Relaxed structures from a DFT study of an O vacancy near the interface of amorphous Al2O3 on β-Ga2O3(-201)

They can include metastable forms and reference structures, such as a clean host or a free molecule. Learned potentials proposed many of the starting structures, and made any amorphous part.

A periodic cell (Al48Ga60O161, charge +2), relaxed in r2SCAN:
269
Lattice="10.5862 0 0 0.3246 10.5813 0 0 0 25.3893" pbc="T T T"
Al 0.481 9.92 0.03
Ga 5.974 8.661 0.09
Ga 3.692 6.643 0.243
Ga 7.849 0.126 0.441
Ga 9.896 2.232 0.352
Ga 1.728 4.226 0.408
O 3.41 4.838 0.806
O 5.463 6.926 0.757
O 1.014 2.659 1.027
O 0.449 5.512 1.033
O 7.62 9.04 0.985
O 8.419 6.113 1.149
O 4.777 9.947 1.088
O 9.61 0.456 1.17
O 6.19 4.023 1.221
O 6.678 1.415 1.298
O 3.875 1.889 1.278
O 8.718 3.357 1.316
O 2.614 7.692 1.268
O 10.499 8.482 1.297
O 1.862 10.421 1.31
Ga 6.433 5.873 2.042
Ga 4.336 3.754 2.121
Ga 2.083 1.595 2.236
Ga 1.046 7.175 2.243
Ga 8.697 8.007 2.18
Ga 3.215 9.265 2.183
Ga 5.066 0.779 2.468
Ga 9.354 4.942 2.473
Ga 7.259 2.881 2.562
Ga 10.853 10.098 2.633
O 4.925 5.309 3.146
O 7.121 7.345 3.137
O 2.748 3.21 3.161
O 9.898 6.701 3.25
O 3.32 0.36 3.313
O 5.499 2.507 3.368
O 7.675 4.618 3.376
O 2.072 6.023 3.419
O 4.297 8.169 3.408
O 1.497 8.82 3.407
O 9.26 9.434 3.436
O 0.634 1.073 3.474
O 10.512 3.899 3.51
O 6.473 10.226 3.506
O 8.349 1.74 3.603
Ga 3.773 6.492 3.983
Ga 5.992 8.512 4.028
Ga 1.638 4.357 4.067
Ga 7.805 0.078 4.173
Ga 10.024 2.25 4.171
Ga 9.755 6.875 5.131
Ga 3.192 0.508 5.175
Ga 5.376 2.635 5.235
Ga 7.565 4.759 5.235
Ga 1.38 8.945 5.256
O 4.898 0.939 5.724
O 9.277 5.193 5.719
O 0.85 7.268 5.739
O 7.083 3.065 5.755
O 3.067 9.416 5.756
O 4.219 3.838 5.948
O 1.482 4.479 5.93
O 6.405 5.955 5.946
O 3.659 6.6 5.878
O 8.605 8.048 5.943
O 5.862 8.696 5.904
O 7.69 0.249 6.007
O 2.059 1.708 5.969
O 9.875 2.385 6.008
O 10.789 10.162 5.98
Ga 0.503 1.126 6.997
Ga 8.108 2.018 7.03
Ga 2.674 3.248 6.978
Ga 10.288 4.139 6.997
Ga 4.849 5.377 6.954
Ga 1.893 6.229 6.966
Ga 7.052 7.479 6.964
Ga 4.095 8.342 6.955
Ga 9.233 9.577 6.993
Ga 6.257 10.47 6.985
O 9.318 0.77 8.017
O 6.547 1.435 8.017
O 0.918 2.897 8
O 8.731 3.566 8.026
O 3.099 5.016 7.989
O 0.345 5.653 8.016
O 5.276 7.114 7.98
O 2.521 7.774 7.968
O 7.461 9.217 7.996
O 4.717 9.881 7.989
O 1.538 0.061 8.229
O 3.721 2.188 8.213
O 5.891 4.314 8.218
O 8.08 6.414 8.221
O 10.263 8.516 8.231
Ga 3.24 0.501 8.76
Ga 5.403 2.64 8.795
Ga 7.573 4.753 8.817
Ga 9.771 6.84 8.803
Ga 1.375 8.956 8.778
Ga 5.167 7.244 9.844
Ga 9.195 0.906 9.872
Ga 0.786 3.046 9.853
Ga 2.974 5.151 9.854
Ga 7.348 9.35 9.855
O 0.299 1.367 10.433
O 2.483 3.471 10.419
O 4.662 5.583 10.446
O 6.852 7.679 10.439
O 9.029 9.809 10.438
O 3.128 0.639 10.624
O 1.813 6.344 10.646
O 3.999 8.439 10.607
O 1.235 9.101 10.642
O 6.197 10.565 10.62
O 8.046 2.107 10.663
O 5.303 2.769 10.664
O 10.212 4.23 10.655
O 7.463 4.883 10.69
O 9.642 6.98 10.675
Ga 1.341 0.274 11.625
Ga 6.487 1.518 11.648
Ga 3.543 2.403 11.646
Ga 2.445 7.875 11.636
Ga 4.639 9.978 11.604
Ga 8.662 3.656 11.676
Ga 5.696 4.524 11.713
Ga 0.25 5.773 11.674
Ga 7.879 6.625 11.721
Ga 10.065 8.747 11.682
O 2.007 1.789 12.644
O 4.75 1.168 12.715
O 4.128 3.946 12.677
O 6.312 6.062 12.721
O 8.512 8.167 12.691
O 2.859 9.611 12.655
O 10.684 10.305 12.67
O 6.933 3.289 12.774
O 9.09 5.391 12.813
O 0.664 7.532 12.764
O 5.66 8.926 12.845
O 7.506 0.467 12.894
O 9.702 2.609 12.902
O 1.292 4.703 12.853
O 3.441 6.861 12.937
Ga 0.849 3.007 13.321
Ga 9.198 0.925 13.405
Ga 2.969 5.161 13.432
Ga 5.141 7.275 13.44
Ga 7.35 9.358 13.413
Al 2.755 9.731 14.413
Al 4.671 1.193 14.498
Al 6.875 3.361 14.557
Al 9.113 5.467 14.626
Al 0.53 7.638 14.56
O 4.406 10.154 14.951
O 6.278 1.761 15.092
O 10.75 5.974 15.118
O 2.122 8.24 15.139
O 1.266 0.25 15.161
O 0.834 2.919 15.175
O 8.524 3.828 15.223
O 5.661 4.519 15.219
O 2.883 5.068 15.248
O 9.055 1.119 15.278
O 3.536 2.298 15.324
O 5.285 7.362 15.301
O 9.957 8.768 15.34
O 7.214 9.484 15.265
O 7.975 6.631 15.358
Al 6.365 6.067 15.93
Al 1.927 1.704 15.966
Al 9.858 2.768 16.089
Al 4.044 3.891 16.056
Al 5.5 9.012 16.146
Al 10.471 10.362 16.147
Al 7.13 0.628 16.24
Al 1.37 5.19 16.423
Al 8.439 8.278 16.368
Al 2.282 8.318 16.934
O 5.563 0.036 17.086
O 10.626 1.406 17.157
O 10.498 4.173 17.156
O 8.758 10.125 17.162
O 1.478 6.795 17.345
O 6.73 8.068 17.323
O 3.884 9.024 17.263
O 2.61 4.178 17.401
O 0.992 9.475 17.444
O 2.576 1.043 17.549
O 6.75 5.308 17.484
O 4.997 3.42 17.613
O 9.29 7.203 17.674
O 7.399 1.886 17.792
Al 4.025 0.099 17.904
Al 1.037 0.444 18.28
Al 6.736 3.592 18.326
Al 8.142 6.003 18.316
Al 8.022 0.423 18.681
Al 3.769 4.109 18.681
Al 0.294 7.44 18.673
Al 10.177 4.142 18.883
O 8.426 4.311 18.917
Al 6.621 8.322 19.078
O 10.688 5.769 19.546
O 4.159 5.591 19.565
O 2.077 7.926 19.622
O 7.549 9.699 19.649
O 4.391 0.508 19.674
O 7.474 6.865 19.71
O 4.904 8.385 19.677
O 9.149 0.713 19.913
O 0.369 2.91 19.873
O 10.268 8.609 19.91
O 1.166 0.188 19.951
O 3.324 3.003 20.015
O 5.883 3.567 20.056
Al 3.585 7.199 20.068
Al 4.84 2.12 20.379
Al 1.798 3.138 20.848
Al 4.406 9.712 20.787
Al 10.528 1.278 20.929
Al 1.211 9.106 20.855
Al 9.043 9.626 20.895
Al 5.095 5.304 21.13
Al 0.321 5.868 21.293
Al 8.02 6.517 21.365
O 1.667 4.72 21.67
O 4.131 6.814 21.737
O 9.248 5.252 21.824
O 2.929 9.436 21.762
O 8.636 8.055 21.926
O 10.597 10.244 21.921
O 5.415 1.623 21.991
O 1.553 1.847 21.958
O 6.432 6.146 21.991
O 0.912 7.367 21.989
O 5.578 9.343 22.035
O 9.492 2.215 22.24
O 7.812 0.018 22.288
O 4.385 4.254 22.45
Al 6.165 0.096 22.739
Al 5.505 7.628 22.787
Al 8.912 3.744 22.901
Al 5.603 3.088 23.035
Al 2.759 4.775 23.09
Al 9.259 0.652 23.233
O 7.199 3.697 23.493
Al 3.125 9.422 23.562
Al 1.758 1.732 23.689
Al 1.031 7.364 23.727
Al 8.651 8.26 23.693
O 6.928 7.915 23.946
O 3.088 0.548 24.09
O 2.191 3.425 24.098
O 2.308 6.142 24.144
O 4.308 8.172 24.138
O 9.91 7.022 24.219
O 0.254 1.026 24.349
O 1.554 8.95 24.257
O 9.786 4.143 24.392
O 9.425 9.715 24.384
O 6.195 10.495 24.474
O 5.311 2.415 24.581
O 8.267 1.639 24.669
Al 4.494 0.915 25.222
Al 6.928 2.862 25.309
Al 9.625 5.649 25.293

A periodic cell (Al48Ga60O161, charge +1, net moment 1 μB), relaxed in r2SCAN:
269
Lattice="10.5862 0 0 0.3246 10.5813 0 0 0 25.3893" pbc="T T T"
Al 0.483 9.917 0.025
Ga 5.971 8.662 0.083
Ga 3.692 6.632 0.245
Ga 9.893 2.224 0.344
Ga 7.843 0.128 0.432
Ga 1.725 4.221 0.409
O 5.464 6.925 0.74
O 3.409 4.832 0.794
O 1.008 2.652 1.014
O 0.455 5.514 1.018
O 7.624 9.036 0.965
O 8.425 6.11 1.13
O 4.78 9.948 1.073
O 9.607 0.455 1.156
O 6.178 4.027 1.22
O 6.677 1.411 1.288
O 3.874 1.888 1.267
O 8.672 3.347 1.256
O 2.613 7.695 1.25
O 10.501 8.486 1.281
O 1.861 10.421 1.297
Ga 6.423 5.873 2.038
Ga 4.333 3.752 2.117
Ga 2.082 1.593 2.23
Ga 1.047 7.178 2.235
Ga 8.695 8.011 2.172
Ga 3.215 9.264 2.176
Ga 5.063 0.776 2.465
Ga 9.345 4.957 2.466
Ga 7.25 2.879 2.562
Ga 10.852 10.1 2.627
O 2.74 3.211 3.145
O 4.919 5.31 3.14
O 7.119 7.344 3.122
O 9.896 6.708 3.238
O 3.318 0.358 3.303
O 5.494 2.503 3.363
O 7.675 4.615 3.364
O 2.069 6.025 3.409
O 4.295 8.168 3.396
O 1.497 8.822 3.396
O 9.258 9.436 3.423
O 0.632 1.074 3.464
O 10.505 3.897 3.481
O 6.473 10.222 3.496
O 8.35 1.74 3.588
Ga 3.769 6.492 3.985
Ga 5.99 8.508 4.027
Ga 1.631 4.359 4.059
Ga 7.803 0.079 4.17
Ga 10.023 2.252 4.168
Ga 9.751 6.881 5.125
Ga 3.189 0.51 5.169
Ga 5.372 2.638 5.232
Ga 7.562 4.763 5.229
Ga 1.377 8.949 5.248
O 4.896 0.939 5.722
O 7.082 3.067 5.749
O 9.277 5.195 5.711
O 0.847 7.272 5.736
O 3.064 9.419 5.753
O 4.215 3.842 5.944
O 1.475 4.482 5.924
O 6.402 5.959 5.94
O 3.654 6.605 5.88
O 8.601 8.054 5.939
O 5.858 8.7 5.904
O 7.687 0.254 6.004
O 2.055 1.711 5.964
O 9.871 2.389 6.004
O 10.786 10.166 5.974
Ga 4.846 5.38 6.95
Ga 0.501 1.129 6.992
Ga 8.105 2.021 7.028
Ga 2.67 3.252 6.972
Ga 10.286 4.144 6.994
Ga 1.89 6.233 6.965
Ga 7.05 7.482 6.96
Ga 4.092 8.346 6.955
Ga 9.231 9.581 6.989
Ga 6.254 10.472 6.985
O 9.317 0.773 8.016
O 6.545 1.438 8.02
O 0.916 2.9 7.999
O 8.73 3.569 8.028
O 3.096 5.018 7.988
O 0.344 5.656 8.019
O 5.275 7.116 7.981
O 2.52 7.776 7.973
O 7.46 9.221 7.996
O 4.715 9.883 7.994
O 1.532 0.068 8.234
O 3.716 2.195 8.217
O 5.886 4.321 8.221
O 8.075 6.421 8.225
O 10.257 8.523 8.235
Ga 3.237 0.505 8.759
Ga 5.4 2.644 8.794
Ga 7.571 4.757 8.817
Ga 9.769 6.845 8.803
Ga 1.373 8.96 8.777
Ga 0.784 3.051 9.848
Ga 5.167 7.248 9.841
Ga 9.193 0.912 9.868
Ga 2.972 5.156 9.851
Ga 7.347 9.355 9.851
O 0.294 1.375 10.445
O 2.478 3.479 10.431
O 9.025 9.817 10.45
O 4.658 5.59 10.458
O 6.848 7.687 10.451
O 3.126 0.645 10.629
O 4 8.442 10.616
O 1.233 9.107 10.648
O 6.198 10.568 10.629
O 8.047 2.11 10.672
O 5.3 2.775 10.669
O 10.212 4.233 10.665
O 7.461 4.889 10.696
O 1.814 6.347 10.655
O 9.64 6.986 10.681
Ga 1.341 0.278 11.625
Ga 6.486 1.522 11.646
Ga 3.542 2.408 11.647
Ga 2.445 7.88 11.636
Ga 4.638 9.982 11.603
Ga 8.66 3.661 11.676
Ga 5.695 4.529 11.714
Ga 0.25 5.777 11.674
Ga 7.879 6.63 11.723
Ga 10.065 8.752 11.683
O 4.75 1.174 12.72
O 2.009 1.79 12.656
O 4.13 3.948 12.688
O 6.314 6.065 12.734
O 8.515 8.17 12.703
O 2.859 9.616 12.661
O 10.686 10.308 12.682
O 6.933 3.295 12.78
O 9.089 5.396 12.821
O 0.664 7.537 12.77
O 7.5 0.477 12.905
O 9.697 2.618 12.915
O 1.287 4.712 12.865
O 3.437 6.87 12.949
O 5.655 8.935 12.857
Ga 0.848 3.012 13.317
Ga 9.197 0.931 13.403
Ga 2.969 5.166 13.431
Ga 5.141 7.28 13.44
Ga 7.349 9.364 13.41
Al 2.755 9.739 14.414
Al 4.672 1.201 14.498
Al 6.876 3.368 14.558
Al 9.114 5.473 14.628
Al 0.531 7.644 14.56
O 4.404 10.165 14.96
O 6.276 1.77 15.099
O 10.75 5.983 15.126
O 2.122 8.248 15.143
O 1.267 0.255 15.168
O 0.835 2.924 15.177
O 8.523 3.836 15.233
O 5.662 4.525 15.224
O 9.052 1.126 15.283
O 3.538 2.305 15.329
O 2.884 5.075 15.25
O 5.285 7.369 15.307
O 9.96 8.774 15.345
O 7.216 9.491 15.267
O 7.977 6.637 15.365
Al 6.365 6.074 15.93
Al 1.929 1.711 15.964
Al 9.858 2.774 16.088
Al 4.045 3.899 16.055
Al 5.503 9.019 16.145
Al 10.472 10.369 16.146
Al 7.136 0.633 16.235
Al 1.372 5.196 16.422
Al 8.441 8.284 16.367
Al 2.285 8.326 16.935
O 5.569 0.042 17.089
O 10.625 1.412 17.159
O 10.503 4.179 17.156
O 8.762 10.131 17.162
O 1.483 6.801 17.345
O 6.735 8.075 17.324
O 3.886 9.032 17.265
O 2.613 4.185 17.404
O 0.994 9.48 17.446
O 2.578 1.05 17.549
O 6.75 5.316 17.486
O 5 3.425 17.61
O 9.295 7.209 17.674
O 7.403 1.894 17.793
Al 4.028 0.107 17.902
Al 1.038 0.45 18.279
Al 6.739 3.598 18.322
Al 8.145 6.011 18.312
Al 8.028 0.431 18.678
Al 3.775 4.115 18.68
Al 0.299 7.446 18.67
Al 10.183 4.15 18.882
O 8.432 4.32 18.913
Al 6.628 8.332 19.077
O 10.698 5.775 19.542
O 4.166 5.599 19.561
O 2.085 7.934 19.615
O 7.557 9.707 19.645
O 4.397 0.518 19.671
O 7.481 6.874 19.706
O 4.91 8.395 19.669
O 1.177 0.192 19.948
O 9.163 0.719 19.902
O 0.378 2.917 19.868
O 10.275 8.615 19.905
O 3.331 3.009 20.014
O 5.89 3.574 20.047
Al 3.593 7.207 20.062
Al 4.848 2.128 20.379
Al 1.804 3.144 20.847
Al 4.414 9.721 20.783
Al 10.536 1.282 20.927
Al 1.218 9.11 20.854
Al 9.051 9.631 20.892
Al 5.1 5.313 21.13
Al 0.33 5.874 21.29
Al 8.027 6.524 21.361
O 1.676 4.726 21.666
O 4.141 6.824 21.727
O 9.256 5.257 21.81
O 2.938 9.444 21.756
O 8.645 8.06 21.92
O 10.604 10.248 21.912
O 5.426 1.634 21.988
O 1.559 1.85 21.953
O 6.439 6.152 21.984
O 0.92 7.376 21.979
O 5.595 9.352 22.019
O 9.499 2.219 22.227
O 7.821 0.027 22.271
O 4.395 4.259 22.446
Al 6.176 0.105 22.732
Al 5.512 7.639 22.782
Al 8.923 3.748 22.89
Al 5.618 3.098 23.039
Al 2.766 4.775 23.092
Al 9.263 0.655 23.23
O 7.214 3.711 23.481
Al 3.133 9.432 23.559
Al 1.765 1.735 23.686
Al 1.041 7.369 23.721
Al 8.658 8.259 23.692
O 6.934 7.918 23.935
O 3.1 0.558 24.08
O 2.199 3.424 24.091
O 2.318 6.15 24.127
O 4.321 8.191 24.12
O 9.919 7.022 24.205
O 1.56 8.958 24.244
O 0.259 1.026 24.335
O 9.804 4.149 24.37
O 9.434 9.713 24.368
O 6.203 10.5 24.462
O 8.269 1.629 24.643
O 5.335 2.422 24.582
Al 4.51 0.923 25.218
Al 6.96 2.877 25.323
Al 9.634 5.648 25.28

A periodic cell (Al48Ga60O161, charge +2), relaxed in r2SCAN:
269
Lattice="10.5862 0 0 0.3246 10.5813 0 0 0 25.3893" pbc="T T T"
Al 0.481 9.943 0.016
Ga 6.078 8.712 0.249
Ga 10.029 2.292 0.301
Ga 1.538 4.514 0.313
Ga 7.877 0.246 0.405
Ga 3.808 6.7 0.378
O 3.367 4.89 0.697
O 1.2 2.756 0.833
O 5.541 7.008 0.877
O 7.703 9.152 1.049
O 9.663 0.556 1.124
O 0.292 5.634 1.131
O 4.843 9.981 1.114
O 3.969 1.946 1.24
O 8.835 3.502 1.208
O 6.226 4.083 1.213
O 8.338 6.178 1.215
O 6.725 1.463 1.313
O 2.634 7.742 1.28
O 10.521 8.578 1.306
O 1.912 10.485 1.277
Ga 4.355 3.829 2.057
Ga 6.538 5.923 2.11
Ga 2.142 1.693 2.161
Ga 1.039 7.241 2.239
Ga 8.733 8.093 2.233
Ga 3.226 9.333 2.215
Ga 5.127 0.865 2.514
Ga 7.299 2.947 2.505
Ga 9.445 5.068 2.473
Ga 10.895 10.191 2.613
O 2.798 3.277 3.115
O 4.935 5.373 3.101
O 7.169 7.428 3.213
O 3.359 0.437 3.294
O 9.915 6.815 3.29
O 0.68 1.188 3.397
O 5.543 2.581 3.365
O 7.736 4.66 3.365
O 2.1 6.086 3.405
O 4.325 8.235 3.416
O 1.534 8.904 3.398
O 9.319 9.541 3.447
O 10.567 3.966 3.494
O 6.51 10.292 3.535
O 8.398 1.827 3.561
Ga 3.801 6.551 3.98
Ga 1.693 4.411 4.052
Ga 6.016 8.584 4.06
Ga 7.847 0.172 4.167
Ga 10.067 2.328 4.159
Ga 3.218 0.557 5.163
Ga 5.407 2.683 5.228
Ga 7.601 4.795 5.229
Ga 9.778 6.928 5.167
Ga 1.408 8.994 5.252
O 4.922 0.986 5.719
O 9.312 5.232 5.714
O 0.887 7.315 5.734
O 3.098 9.463 5.746
O 7.115 3.104 5.75
O 4.243 3.878 5.939
O 1.518 4.517 5.916
O 6.434 5.989 5.939
O 3.689 6.639 5.872
O 5.878 8.743 5.925
O 7.715 0.303 6.003
O 2.077 1.75 5.952
O 9.903 2.425 5.995
O 8.622 8.099 5.955
O 10.813 10.208 5.968
Ga 4.876 5.41 6.95
Ga 0.528 1.164 6.99
Ga 8.128 2.053 7.029
Ga 2.699 3.283 6.971
Ga 10.316 4.17 6.994
Ga 1.923 6.262 6.96
Ga 7.072 7.516 6.971
Ga 4.117 8.384 6.96
Ga 9.254 9.623 6.994
Ga 6.274 10.511 6.99
O 9.339 0.8 8.009
O 6.564 1.472 8.014
O 0.94 2.924 7.995
O 8.755 3.598 8.015
O 3.12 5.042 7.985
O 0.371 5.688 8
O 5.296 7.14 7.98
O 2.547 7.806 7.961
O 7.477 9.255 7.997
O 4.734 9.918 7.993
O 1.557 0.087 8.217
O 3.738 2.215 8.205
O 5.911 4.34 8.212
O 8.103 6.441 8.213
O 10.287 8.545 8.218
Ga 3.253 0.533 8.766
Ga 5.416 2.669 8.796
Ga 7.595 4.78 8.81
Ga 9.795 6.869 8.796
Ga 1.398 8.983 8.773
Ga 5.179 7.243 9.847
Ga 9.203 0.906 9.866
Ga 0.796 3.041 9.855
Ga 2.985 5.144 9.854
Ga 7.353 9.356 9.858
O 0.311 1.358 10.421
O 2.495 3.464 10.416
O 4.674 5.579 10.442
O 6.865 7.679 10.435
O 9.041 9.805 10.426
O 3.125 0.639 10.628
O 8.043 2.102 10.643
O 10.217 4.228 10.636
O 4.007 8.429 10.612
O 1.255 9.089 10.634
O 6.191 10.561 10.62
O 5.297 2.768 10.663
O 7.474 4.885 10.679
O 1.825 6.328 10.654
O 9.663 6.977 10.664
Ga 1.351 0.268 11.626
Ga 6.482 1.516 11.642
Ga 2.456 7.857 11.642
Ga 4.638 9.972 11.611
Ga 3.532 2.398 11.666
Ga 8.668 3.646 11.658
Ga 5.694 4.515 11.709
Ga 0.259 5.752 11.677
Ga 7.89 6.612 11.715
Ga 10.081 8.725 11.662
O 10.702 10.274 12.645
O 4.73 1.154 12.723
O 1.99 1.786 12.659
O 6.924 3.274 12.744
O 4.129 3.938 12.686
O 6.323 6.046 12.717
O 8.526 8.154 12.675
O 2.872 9.594 12.657
O 9.103 5.378 12.796
O 0.672 7.508 12.764
O 5.658 8.904 12.846
O 7.505 0.442 12.862
O 9.697 2.58 12.866
O 1.286 4.669 12.864
O 3.446 6.832 12.951
Ga 9.209 0.891 13.351
Ga 0.821 2.985 13.38
Ga 5.149 7.25 13.447
Ga 7.353 9.334 13.389
Ga 2.958 5.135 13.453
Al 2.769 9.693 14.415
Al 4.649 1.176 14.514
Al 6.859 3.334 14.526
Al 9.117 5.43 14.615
Al 0.528 7.598 14.561
O 6.272 1.725 15.043
O 4.417 10.124 14.975
O 10.752 5.936 15.125
O 2.136 8.188 15.121
O 1.266 0.179 15.164
O 9.048 0.99 15.208
O 0.732 2.86 15.219
O 8.5 3.805 15.164
O 5.649 4.489 15.215
O 7.227 9.455 15.245
O 2.852 5.002 15.273
O 7.996 6.62 15.335
O 5.315 7.331 15.306
O 3.506 2.266 15.373
O 9.962 8.716 15.364
Al 6.407 6.027 15.912
Al 1.844 1.653 15.991
Al 7.273 0.588 16.101
Al 4.045 3.864 16.072
Al 5.551 8.991 16.144
Al 9.673 2.666 16.195
Al 10.452 10.302 16.163
Al 1.339 5.134 16.442
Al 8.445 8.261 16.4
Al 2.306 8.254 16.901
O 5.62 0.067 17.112
O 0.074 1.313 17.129
O 10.462 4.123 17.174
O 8.727 10.123 17.2
O 7.883 2.066 17.277
O 1.495 6.75 17.349
O 6.739 8.046 17.338
O 3.916 8.948 17.253
O 6.874 5.236 17.431
O 2.643 4.192 17.484
O 0.993 9.364 17.472
O 2.566 0.972 17.55
O 5.078 3.472 17.635
O 9.289 7.18 17.689
Al 4.023 0.025 17.861
Al 6.923 3.412 18.099
Al 1.031 0.353 18.279
Al 8.179 5.955 18.363
Al 0.291 7.464 18.64
Al 7.805 0.662 18.732
Al 3.851 4.108 18.704
Al 10.198 4.106 18.901
O 8.435 4.258 18.992
Al 6.659 8.32 19.093
O 6.496 2.099 19.39
O 10.696 5.754 19.507
O 4.239 0.294 19.65
O 4.334 5.525 19.698
O 7.509 6.846 19.749
O 2.077 7.861 19.667
O 4.946 8.297 19.726
O 7.508 9.739 19.666
O 9.133 0.75 19.844
O 0.48 2.864 19.808
O 10.252 8.57 19.945
O 1.143 0.119 19.95
Al 3.604 7.162 20.029
O 3.591 2.959 20.054
Al 4.992 1.783 20.211
Al 1.936 3.039 20.763
Al 4.341 9.599 20.847
Al 9.009 9.693 20.847
Al 10.526 1.279 20.869
Al 1.177 9.078 20.899
Al 0.392 5.876 21.228
Al 5.059 5.585 21.363
Al 8.083 6.579 21.417
O 1.72 4.662 21.555
O 9.349 5.306 21.841
O 4.067 6.962 21.789
O 2.861 9.416 21.832
O 1.566 1.779 21.883
O 10.541 10.282 21.898
O 5.134 1.577 21.993
O 0.893 7.342 22.04
O 8.594 8.149 21.981
O 6.471 6.283 22.09
O 5.53 9.38 22.127
O 7.766 0.162 22.242
O 9.547 2.299 22.231
O 4.418 4.417 22.463
Al 6.138 0.179 22.758
Al 5.533 7.728 22.917
Al 9.255 3.851 23.005
Al 2.708 4.772 23.018
Al 9.243 0.714 23.194
Al 4.544 2.812 23.159
Al 1.844 1.588 23.602
Al 3.084 9.316 23.623
O 2.819 3.104 23.721
Al 0.859 7.269 23.791
Al 8.624 8.286 23.756
O 3.193 0.456 24.106
O 6.907 7.991 24.061
O 7.952 4.404 24.164
O 1.993 5.894 24.162
O 4.236 8.045 24.211
O 0.323 0.994 24.293
O 9.739 6.941 24.268
O 1.491 8.856 24.288
O 10.419 4.121 24.393
O 9.398 9.777 24.372
O 5.528 2.479 24.496
O 6.299 10.544 24.51
O 8.341 1.775 24.611
Al 7.089 3.139 25.207
Al 9.242 5.417 25.206
Al 4.629 0.902 25.294
